Relaxed structures from a DFT study of gaseous La(NH2); name: amidolanthanum

They can include metastable forms and fragments. An ion may have rearranged or come apart. Learned potentials proposed many of the starting structures.

The neutral form of La(NH2) (2 H, 1 La and 1 N atoms, singlet), relaxed in ωB97X-D3(BJ):
4
pbc="F F F"
La -0.842 0.623 -1.655
N 0.112 -0.077 0.216
H 0.761 0.44 0.798
H -0.031 -0.987 0.641

The cation of La(NH2) (2 H, 1 La and 1 N atoms, charge +1, doublet), relaxed in ωB97X-D3(BJ):
4
pbc="F F F"
La -0.834 0.612 -1.638
N 0.105 -0.078 0.207
H 0.759 0.447 0.781
H -0.03 -0.982 0.65

The anion of La(NH2) (2 H, 1 La and 1 N atoms, charge -1, doublet), relaxed in ωB97X-D3(BJ):
4
pbc="F F F"
La -0.875 0.642 -1.717
N 0.119 -0.088 0.234
H 0.787 0.429 0.796
H -0.031 -0.984 0.687
